Relaxed structures: I4/mmm TiAl3(101) on Immm K2PtS2(011)

5 cells of TiAl3(101) on 4 of K2PtS2(011), with [1-3-1] along [100]; the film is strained by −2.3% and −3.3% in the plane and +1.5% along its normal. The learned potential PET-MAD placed the film on the substrate, for up to three pairs of terminations. DFT then relaxed up to 6 Å on each side of the interface, with the rest of the substrate held and the rest of the film rigid, and the same atoms of each slab alone.

The interface (60 Al, 32 K, 16 Pt, 32 S and 20 Ti atoms), relaxed in r2SCAN+rVV10:
160
Lattice="-7.2203 0 0 0 -11.6803 0 0 0 50.4" pbc="T T F"
K -3.611 -10.392 7.648
K -0.001 -10.392 7.648
K -5.416 -4.552 7.648
K -1.806 -4.552 7.648
S -5.419 -7.822 8.014
S -1.809 -7.822 8.014
S -3.614 -1.982 8.014
S -0.004 -1.982 8.014
Pt -3.615 -6.94 9.259
Pt -0.005 -6.94 9.259
Pt -5.42 -1.1 9.259
Pt -1.81 -1.1 9.259
S -5.419 -6.007 10.484
S -1.809 -6.007 10.484
S -3.614 -0.167 10.484
S -0.004 -0.167 10.484
K -5.416 -9.204 11.016
K -1.806 -9.204 11.016
K -3.611 -3.364 11.016
K -0.001 -3.364 11.016
K -3.61 -6.247 13.136
K 0 -6.247 13.136
K -5.415 -0.407 13.136
K -1.805 -0.407 13.136
S -3.61 -9.456 13.642
S 0 -9.456 13.642
S -5.415 -3.615 13.642
S -1.805 -3.615 13.642
Pt -5.415 -8.528 14.865
Pt -1.805 -8.528 14.865
Pt -3.61 -2.688 14.865
Pt 0 -2.688 14.865
S -3.61 -7.6 16.089
S 0 -7.6 16.089
S -5.415 -1.76 16.089
S -1.805 -1.76 16.089
K -3.61 -10.809 16.595
K 0 -10.809 16.595
K -5.415 -4.969 16.595
K -1.805 -4.969 16.595
K -5.415 -7.823 18.759
K -1.805 -7.823 18.759
K -3.61 -1.983 18.759
K 0 -1.983 18.759
S -5.415 -11.032 19.265
S -1.805 -11.032 19.265
S -3.61 -5.192 19.265
S 0 -5.192 19.265
Pt -3.61 -10.104 20.489
Pt 0 -10.104 20.489
Pt -5.415 -4.264 20.489
Pt -1.805 -4.264 20.489
S -5.415 -9.176 21.712
S -1.805 -9.176 21.712
S -3.61 -3.336 21.712
S 0 -3.336 21.712
K -3.61 -6.545 22.218
K 0 -6.545 22.218
K -5.415 -0.705 22.218
K -1.805 -0.705 22.218
K -3.578 -9.48 24.333
K -0.01 -9.466 24.327
K -1.795 -3.673 24.291
K -5.421 -3.613 24.319
S -7.188 -0.947 24.736
S -3.599 -0.992 24.757
S -5.43 -6.615 24.941
S -1.809 -6.691 25.06
Pt -5.353 -0.223 26.136
Pt -1.805 -0.205 26.082
Pt -3.653 -5.993 26.445
Pt -0.007 -5.98 26.478
K -5.355 -8.69 27.175
S -7.216 -11.076 27.332
K -3.567 -2.713 27.326
K -0.104 -2.745 27.407
K -1.688 -8.637 27.539
S -3.539 -11.28 27.599
S -5.387 -5.242 27.913
S -1.893 -5.572 27.982
Al -0.617 -11.31 29.633
Al -6.491 -6.578 29.651
Al -2.206 -4.065 29.826
Al -5.35 -1.657 29.816
Al -3.838 -8.591 29.911
Ti -3.429 -11.35 30.197
Ti -1.962 -6.712 30.437
Ti -4.971 -4.348 30.363
Ti -6.338 -9.023 30.663
Ti -0.605 -2.053 30.697
Al -1.738 -9.368 31.307
Al -0.282 -4.72 31.42
Al -3.292 -2.276 31.385
Al -6.108 -11.639 31.518
Al -4.717 -6.933 31.557
Al -4.383 -9.674 32.328
Al -3.004 -4.962 32.28
Al -5.863 -2.645 32.347
Al -1.623 -0.258 32.311
Al -0.14 -7.299 32.367
Al -7.097 -9.903 33.243
Al -2.737 -7.608 33.2
Al -1.321 -2.92 33.202
Al -5.649 -5.221 33.274
Al -4.201 -0.589 33.272
Ti -2.502 -10.203 34.138
Ti -5.392 -7.875 34.115
Ti -1.073 -5.527 34.115
Ti -3.947 -3.201 34.118
Ti -6.862 -0.858 34.103
Al -5.155 -10.493 35.011
Al -0.825 -8.15 35.009
Al -3.699 -5.827 34.999
Al -6.604 -3.473 35.014
Al -2.262 -1.153 35.008
Al -0.576 -10.777 35.896
Al -3.464 -8.441 35.896
Al -6.352 -6.105 35.896
Al -2.02 -3.769 35.896
Al -4.908 -1.433 35.896
Al -3.226 -11.073 36.788
Al -6.114 -8.737 36.788
Al -1.782 -6.401 36.788
Al -4.67 -4.065 36.788
Al -0.338 -1.728 36.788
Ti -5.874 -11.364 37.667
Ti -1.542 -9.028 37.667
Ti -4.43 -6.692 37.667
Ti -0.098 -4.356 37.667
Ti -2.986 -2.02 37.667
Al -1.297 -11.646 38.542
Al -4.185 -9.31 38.542
Al -7.073 -6.974 38.542
Al -2.741 -4.638 38.542
Al -5.629 -2.302 38.542
Al -6.824 -9.595 39.416
Al -2.492 -7.259 39.416
Al -5.38 -4.923 39.416
Al -1.048 -2.587 39.416
Al -3.936 -0.251 39.416
Al -2.246 -9.88 40.295
Al -5.134 -7.544 40.295
Al -0.802 -5.208 40.295
Al -3.69 -2.872 40.295
Al -6.579 -0.536 40.295
Ti -4.891 -10.171 41.189
Ti -0.559 -7.835 41.189
Ti -3.447 -5.499 41.189
Ti -6.335 -3.162 41.189
Ti -2.003 -0.827 41.189
Al -0.266 -10.39 42.077
Al -3.154 -8.054 42.077
Al -6.042 -5.718 42.077
Al -1.71 -3.382 42.077
Al -4.598 -1.046 42.077
Al -2.787 -10.54 42.833
Al -5.675 -8.204 42.833
Al -1.343 -5.868 42.833
Al -4.231 -3.532 42.833
Al -7.119 -1.196 42.833

The strained slab of I4/mmm TiAl3(101) alone (60 Al and 20 Ti atoms), relaxed in r2SCAN+rVV10:
80
Lattice="-7.2203 0 0 0 -11.6803 0 0 0 26.88" pbc="T T F"
Al -0.838 -11.128 6.856
Al -3.727 -8.791 6.856
Al -6.614 -6.455 6.856
Al -2.283 -4.119 6.856
Al -5.17 -1.783 6.856
Ti -3.453 -11.388 7.643
Ti -6.341 -9.052 7.643
Ti -2.008 -6.717 7.643
Ti -4.897 -4.38 7.643
Ti -0.564 -2.045 7.643
Al -1.778 -9.359 8.577
Al -4.665 -7.022 8.577
Al -0.334 -4.686 8.577
Al -3.221 -2.35 8.577
Al -6.11 -0.014 8.578
Al -4.422 -9.641 9.461
Al -0.09 -7.305 9.461
Al -2.978 -4.969 9.461
Al -5.866 -2.633 9.461
Al -1.534 -0.297 9.461
Al -7.066 -9.934 10.371
Al -2.734 -7.598 10.371
Al -5.622 -5.262 10.371
Al -1.29 -2.926 10.371
Al -4.178 -0.589 10.371
Ti -2.492 -10.222 11.263
Ti -5.38 -7.886 11.263
Ti -1.048 -5.55 11.263
Ti -3.936 -3.214 11.263
Ti -6.824 -0.877 11.263
Al -5.134 -10.509 12.148
Al -0.802 -8.173 12.148
Al -3.69 -5.837 12.148
Al -6.579 -3.501 12.148
Al -2.246 -1.165 12.148
Al -0.554 -10.792 13.038
Al -3.443 -8.456 13.038
Al -6.331 -6.12 13.038
Al -1.998 -3.784 13.038
Al -4.887 -1.448 13.038
Al -3.205 -11.088 13.931
Al -6.093 -8.752 13.931
Al -1.761 -6.416 13.931
Al -4.649 -4.08 13.931
Al -0.317 -1.744 13.931
Ti -5.853 -11.38 14.809
Ti -1.52 -9.044 14.809
Ti -4.409 -6.708 14.809
Ti -0.076 -4.372 14.809
Ti -2.964 -2.036 14.809
Al -1.275 -11.661 15.684
Al -4.163 -9.325 15.684
Al -7.051 -6.989 15.684
Al -2.719 -4.653 15.684
Al -5.607 -2.317 15.684
Al -6.802 -9.61 16.558
Al -2.47 -7.274 16.558
Al -5.358 -4.938 16.558
Al -1.026 -2.602 16.558
Al -3.914 -0.266 16.558
Al -2.225 -9.896 17.437
Al -5.113 -7.56 17.437
Al -0.781 -5.224 17.437
Al -3.669 -2.888 17.437
Al -6.557 -0.552 17.437
Ti -4.87 -10.186 18.331
Ti -0.538 -7.85 18.331
Ti -3.426 -5.514 18.331
Ti -6.314 -3.178 18.331
Ti -1.982 -0.842 18.331
Al -0.244 -10.405 19.219
Al -3.133 -8.069 19.219
Al -6.021 -5.733 19.219
Al -1.689 -3.397 19.219
Al -4.577 -1.061 19.219
Al -2.766 -10.555 19.975
Al -5.654 -8.219 19.975
Al -1.322 -5.883 19.975
Al -4.21 -3.547 19.975
Al -7.098 -1.211 19.975

The interface (60 Al, 32 K, 16 Pt, 32 S and 20 Ti atoms), relaxed in r2SCAN+rVV10:
160
Lattice="-7.2203 0 0 0 -11.6803 0 0 0 50.4" pbc="T T F"
K -3.611 -10.392 7.474
K -0.001 -10.392 7.474
K -5.416 -4.552 7.474
K -1.806 -4.552 7.474
S -5.419 -7.822 7.84
S -1.809 -7.822 7.84
S -3.614 -1.982 7.84
S -0.004 -1.982 7.84
Pt -3.615 -6.94 9.085
Pt -0.005 -6.94 9.085
Pt -5.42 -1.1 9.085
Pt -1.81 -1.1 9.085
S -5.419 -6.007 10.31
S -1.809 -6.007 10.31
S -3.614 -0.167 10.31
S -0.004 -0.167 10.31
K -5.416 -9.204 10.842
K -1.806 -9.204 10.842
K -3.611 -3.364 10.842
K -0.001 -3.364 10.842
K -3.61 -6.247 12.962
K 0 -6.247 12.962
K -5.415 -0.407 12.962
K -1.805 -0.407 12.962
S -3.61 -9.456 13.468
S 0 -9.456 13.468
S -5.415 -3.615 13.468
S -1.805 -3.615 13.468
Pt -5.415 -8.528 14.691
Pt -1.805 -8.528 14.691
Pt -3.61 -2.688 14.691
Pt 0 -2.688 14.691
S -3.61 -7.6 15.915
S 0 -7.6 15.915
S -5.415 -1.76 15.915
S -1.805 -1.76 15.915
K -3.61 -10.809 16.421
K 0 -10.809 16.421
K -5.415 -4.969 16.421
K -1.805 -4.969 16.421
K -5.415 -7.823 18.585
K -1.805 -7.823 18.585
K -3.61 -1.983 18.585
K 0 -1.983 18.585
S -5.415 -11.032 19.091
S -1.805 -11.032 19.091
S -3.61 -5.192 19.091
S 0 -5.192 19.091
Pt -3.61 -10.104 20.315
Pt 0 -10.104 20.315
Pt -5.415 -4.264 20.315
Pt -1.805 -4.264 20.315
S -5.415 -9.176 21.538
S -1.805 -9.176 21.538
S -3.61 -3.336 21.538
S 0 -3.336 21.538
K -3.61 -6.545 22.044
K 0 -6.545 22.044
K -5.415 -0.705 22.044
K -1.805 -0.705 22.044
K -3.604 -9.496 24.165
K -0.024 -9.396 24.195
K -5.425 -3.644 24.173
K -1.82 -3.59 24.172
S -1.797 -6.708 24.611
S -0.004 -0.824 24.634
S -5.418 -6.809 24.686
S -3.652 -1.006 24.755
Pt -3.629 -5.935 25.948
Pt -7.206 -5.964 25.98
Pt -5.439 -0.063 26.015
Pt -1.839 -0.074 25.97
S -0.079 -10.738 27.179
S -1.813 -5.036 27.204
K -0.138 -2.487 27.232
S -3.594 -11.06 27.369
K -5.325 -8.516 27.377
S -5.399 -5.346 27.392
K -1.988 -8.177 27.453
K -3.736 -2.586 27.575
Al -0.253 -9.902 29.624
Al -1.764 -4.963 29.654
Al -3.315 -11.565 29.761
Al -5.151 -6.474 29.83
Al -6.132 -2.374 30.077
Al -0.294 -7.199 30.511
Al -1.479 -2.395 30.629
Al -5.779 -11.607 30.718
Al -2.732 -9.211 30.685
Al -4.195 -4.37 30.71
Ti -5.45 -8.96 31.343
Ti -6.93 -4.473 31.449
Ti -1.192 -11.446 31.541
Ti -2.739 -6.688 31.48
Ti -4.002 -1.923 31.55
Al -3.794 -11.029 32.433
Al -0.893 -8.787 32.451
Al -5.288 -6.388 32.472
Al -2.337 -4.086 32.46
Al -6.72 -1.742 32.498
Al -6.433 -10.761 33.283
Al -3.59 -8.445 33.286
Al -0.711 -6.162 33.262
Al -5.01 -3.761 33.299
Al -2.126 -1.456 33.331
Al -1.872 -10.508 34.208
Al -6.211 -8.177 34.205
Al -3.327 -5.831 34.198
Al -0.431 -3.53 34.207
Al -4.752 -1.144 34.205
Ti -4.514 -10.21 35.09
Ti -1.64 -7.889 35.078
Ti -5.974 -5.55 35.066
Ti -3.078 -3.212 35.092
Ti -0.184 -0.873 35.071
Al -7.165 -9.936 35.973
Al -4.277 -7.6 35.973
Al -1.389 -5.264 35.973
Al -5.721 -2.928 35.973
Al -2.833 -0.592 35.973
Al -2.591 -9.642 36.862
Al -6.923 -7.305 36.862
Al -4.035 -4.97 36.862
Al -1.146 -2.633 36.862
Al -5.479 -0.297 36.862
Al -5.241 -9.346 37.755
Al -2.353 -7.01 37.755
Al -6.685 -4.673 37.755
Al -3.796 -2.337 37.755
Al -0.908 -0.001 37.755
Ti -3.549 -11.401 38.614
Ti -0.661 -9.065 38.614
Ti -4.993 -6.729 38.614
Ti -2.105 -4.393 38.614
Ti -6.437 -2.057 38.614
Al -6.194 -11.116 39.506
Al -3.306 -8.78 39.506
Al -0.418 -6.444 39.506
Al -4.75 -4.108 39.506
Al -1.862 -1.772 39.506
Al -1.62 -10.82 40.386
Al -5.953 -8.484 40.386
Al -3.064 -6.148 40.386
Al -0.176 -3.812 40.386
Al -4.509 -1.476 40.386
Al -4.265 -10.526 41.302
Al -1.377 -8.19 41.302
Al -5.709 -5.854 41.302
Al -2.821 -3.518 41.302
Al -7.153 -1.181 41.302
Ti -6.906 -10.25 42.174
Ti -4.018 -7.914 42.174
Ti -1.13 -5.578 42.174
Ti -5.462 -3.242 42.174
Ti -2.574 -0.906 42.174
Al -2.289 -10.004 43.006
Al -6.621 -7.668 43.006
Al -3.733 -5.332 43.006
Al -0.845 -2.996 43.006
Al -5.177 -0.66 43.006

The strained slab of I4/mmm TiAl3(101) alone (60 Al and 20 Ti atoms), relaxed in r2SCAN+rVV10:
80
Lattice="-7.2203 0 0 0 -11.6803 0 0 0 26.88" pbc="T T F"
Al -0.44 -9.347 6.863
Al -4.772 -7.011 6.863
Al -1.884 -4.675 6.863
Al -6.216 -2.339 6.863
Al -3.328 -0.003 6.863
Al -5.828 -11.569 7.6
Al -2.939 -9.233 7.6
Al -0.051 -6.897 7.6
Al -4.383 -4.561 7.6
Al -1.495 -2.225 7.6
Ti -1.19 -11.356 8.483
Ti -5.522 -9.02 8.483
Ti -2.634 -6.683 8.483
Ti -6.966 -4.348 8.483
Ti -4.078 -2.011 8.483
Al -3.84 -11.059 9.411
Al -0.952 -8.723 9.411
Al -5.284 -6.387 9.411
Al -2.396 -4.051 9.411
Al -6.728 -1.715 9.411
Al -6.487 -10.771 10.271
Al -3.599 -8.435 10.271
Al -0.711 -6.099 10.271
Al -5.043 -3.763 10.271
Al -2.155 -1.427 10.271
Al -1.897 -10.496 11.166
Al -6.229 -8.16 11.166
Al -3.341 -5.824 11.166
Al -0.453 -3.488 11.166
Al -4.785 -1.151 11.166
Ti -4.544 -10.205 12.051
Ti -1.656 -7.869 12.051
Ti -5.988 -5.533 12.051
Ti -3.1 -3.197 12.051
Ti -0.212 -0.861 12.051
Al -7.189 -9.921 12.942
Al -4.301 -7.585 12.942
Al -1.413 -5.249 12.942
Al -5.745 -2.913 12.942
Al -2.857 -0.577 12.942
Al -2.615 -9.627 13.832
Al -6.947 -7.291 13.832
Al -4.059 -4.955 13.832
Al -1.171 -2.619 13.832
Al -5.503 -0.282 13.832
Al -0.933 -11.667 14.724
Al -5.265 -9.331 14.724
Al -2.377 -6.995 14.724
Al -6.709 -4.659 14.724
Al -3.821 -2.323 14.724
Ti -3.573 -11.386 15.583
Ti -0.685 -9.05 15.583
Ti -5.017 -6.714 15.583
Ti -2.129 -4.378 15.583
Ti -6.461 -2.042 15.583
Al -6.219 -11.101 16.475
Al -3.331 -8.765 16.475
Al -0.443 -6.429 16.475
Al -4.775 -4.093 16.475
Al -1.887 -1.757 16.475
Al -1.645 -10.806 17.355
Al -5.977 -8.469 17.355
Al -3.089 -6.133 17.355
Al -0.201 -3.797 17.355
Al -4.533 -1.461 17.355
Al -4.289 -10.511 18.271
Al -1.401 -8.175 18.271
Al -5.733 -5.839 18.271
Al -2.845 -3.503 18.271
Al -7.177 -1.167 18.271
Ti -6.93 -10.236 19.144
Ti -4.042 -7.899 19.144
Ti -1.154 -5.563 19.144
Ti -5.486 -3.227 19.144
Ti -2.598 -0.891 19.144
Al -2.314 -9.989 19.976
Al -6.646 -7.653 19.976
Al -3.758 -5.317 19.976
Al -0.87 -2.981 19.976
Al -5.202 -0.645 19.976
